Relaxed structures: In0.4375Ga0.5625Sb/In0.125Al0.875Sb on Al0.25Ga0.75Sb(001)

Each layer is strained to the substrate's lattice, and an alloy is one quasirandom cell.

Bulk In0.4375Ga0.5625Sb, strained in its (001) plane (9 Ga, 7 In and 16 Sb atoms), relaxed in r2SCAN+rVV10:
32
Lattice="8.6592 0 0 0 8.6592 0 0 0 12.9069" pbc="T T T"
Ga 4.37 4.363 0.869
In 8.624 4.37 0.852
Ga 4.373 8.617 0.874
In 8.626 8.617 0.851
Sb 2.261 4.428 2.421
Sb 2.251 8.554 2.443
Sb 6.4 4.33 2.531
Sb 6.417 0 2.554
In 2.207 2.175 4.057
Ga 6.44 2.181 4.068
Ga 2.215 6.476 4.054
Ga 6.451 6.481 4.06
Sb 0.002 6.42 5.518
Sb 8.555 2.256 5.624
Sb 4.334 6.492 5.641
Sb 4.424 2.161 5.748
Ga 4.357 4.362 7.206
Ga 8.614 4.375 7.197
Ga 4.372 8.621 7.21
In 8.624 8.632 7.216
Sb 2.167 4.333 8.671
Sb 2.274 0.004 8.764
Sb 6.471 4.427 8.788
Sb 6.39 8.562 8.881
In 2.239 2.194 10.462
In 6.431 2.188 10.468
In 2.224 6.471 10.458
Ga 6.426 6.47 10.459
Sb 8.555 6.492 11.973
Sb 0.008 2.165 12.093
Sb 4.427 6.478 12.189
Sb 4.335 2.172 12.31

Bulk In0.125Al0.875Sb, strained in its (001) plane (In0.125Al0.875Sb), relaxed in r2SCAN+rVV10:
{"group": "C2", "cell": {"a": 12.246, "b": 12.246, "c": 12.581, "beta": 90.0}, "sites": [["Al", "4c", 0.1235, 0.3748, 0.8734], ["Al", "4c", 0.1235, 0.3753, 0.3766], ["Al", "4c", 0.1246, 0.6233, 0.6232], ["Al", "4c", 0.1246, 0.1267, 0.1266], ["Al", "4c", 0.1252, 0.1266, 0.6235], ["Al", "4c", 0.1255, 0.6233, 0.1267], ["Al", "4c", 0.1266, 0.8747, 0.3766], ["In", "4c", 0.1268, 0.8754, 0.8734], ["Sb", "2a", 0, 0.2501, 0], ["Sb", "2a", 0, 0.7404, 0], ["Sb", "2b", 0, 0.2512, 0.5], ["Sb", "2b", 0, 0.75, 0.5], ["Sb", "4c", 0.0007, 0.4994, 0.2514], ["Sb", "4c", 0.0047, 0.0048, 0.256], ["Sb", "4c", 0.2447, 0.2456, 0.2575], ["Sb", "4c", 0.2453, 0.505, 0.9939], ["Sb", "4c", 0.2495, 0.4994, 0.4985], ["Sb", "4c", 0.2499, 0.25, 0.75]]}

A superlattice of the two layers (20 Al, 14 Ga, 14 In and 48 Sb atoms), relaxed in r2SCAN:
96
Lattice="8.6592 0 0 0 8.6592 0 0 0 38.2313" pbc="T T T"
Ga 4.333 4.364 0.871
In 8.646 4.37 0.863
Ga 4.334 8.62 0.881
In 8.646 8.617 0.862
Sb 6.407 0.001 2.528
Sb 6.391 4.331 2.505
Sb 2.258 4.426 2.46
Sb 2.245 8.554 2.482
Ga 6.448 6.481 4.045
In 2.201 2.173 4.084
Ga 6.432 2.182 4.055
Ga 2.212 6.476 4.08
Sb 8.649 6.423 5.524
Sb 8.54 2.255 5.629
Sb 4.342 6.491 5.647
Sb 4.428 2.16 5.755
Ga 4.36 4.361 7.212
Ga 8.607 4.375 7.198
Ga 4.377 8.62 7.217
In 8.619 8.633 7.225
Sb 2.165 4.334 8.672
Sb 2.274 0.004 8.767
Sb 6.472 4.426 8.794
Sb 6.39 8.561 8.89
In 2.243 2.196 10.466
In 6.434 2.189 10.472
In 2.223 6.47 10.462
Ga 6.425 6.468 10.463
Sb 8.552 6.491 11.979
Sb 0.008 2.164 12.097
Sb 4.43 6.477 12.191
Sb 4.342 2.173 12.312
Ga 4.378 4.363 13.779
In 8.619 4.368 13.764
Ga 4.38 8.618 13.782
In 8.621 8.616 13.763
Sb 2.265 4.428 15.317
Sb 2.256 8.551 15.335
Sb 6.399 4.331 15.458
Sb 6.413 8.657 15.476
In 2.211 2.171 16.939
Ga 2.22 6.477 16.942
Ga 6.431 2.177 16.997
Ga 6.446 6.482 16.995
Sb 0.027 6.415 18.416
Sb 8.578 2.248 18.52
Sb 4.306 6.492 18.569
Sb 4.396 2.162 18.675
Al 0.009 4.366 20.105
In 0.014 8.627 20.109
Al 4.323 4.36 20.16
Al 4.321 8.625 20.161
Sb 2.152 4.334 21.715
Sb 6.51 4.44 21.657
Sb 6.426 8.553 21.737
Sb 2.236 0.001 21.797
Al 2.171 2.185 23.309
In 6.491 2.186 23.3
Al 2.17 6.479 23.315
Al 6.491 6.476 23.344
Sb 0.082 2.167 24.939
Sb 4.249 2.174 24.948
Sb 0.008 6.494 24.88
Sb 4.323 6.483 24.888
Al 0.014 4.344 26.458
Al 4.319 4.342 26.456
Al 0.014 8.647 26.458
Al 4.318 8.646 26.458
Sb 6.497 0.001 28.005
Sb 2.174 4.339 28.008
Sb 6.488 4.33 27.988
Sb 2.164 8.652 28.025
Al 2.177 2.177 29.556
Al 6.486 2.177 29.557
Al 2.176 6.485 29.556
Al 6.484 6.484 29.555
Sb 0.005 2.247 31.084
Sb 4.329 2.165 31.128
Sb 0.011 6.413 31.07
Sb 4.319 6.495 31.115
Al 0.024 4.338 32.717
Al 4.315 4.338 32.672
In 0.026 8.652 32.724
Al 4.311 8.652 32.673
Sb 6.475 4.401 34.201
Sb 2.197 4.328 34.292
Sb 6.386 8.587 34.282
Sb 2.282 0.006 34.373
Al 6.438 6.474 35.85
Al 2.233 2.184 35.896
In 6.437 2.185 35.897
Al 2.223 6.478 35.882
Sb 8.642 6.493 37.297
Sb 0.091 2.165 37.42
Sb 4.349 6.482 37.511
Sb 4.25 2.171 37.631
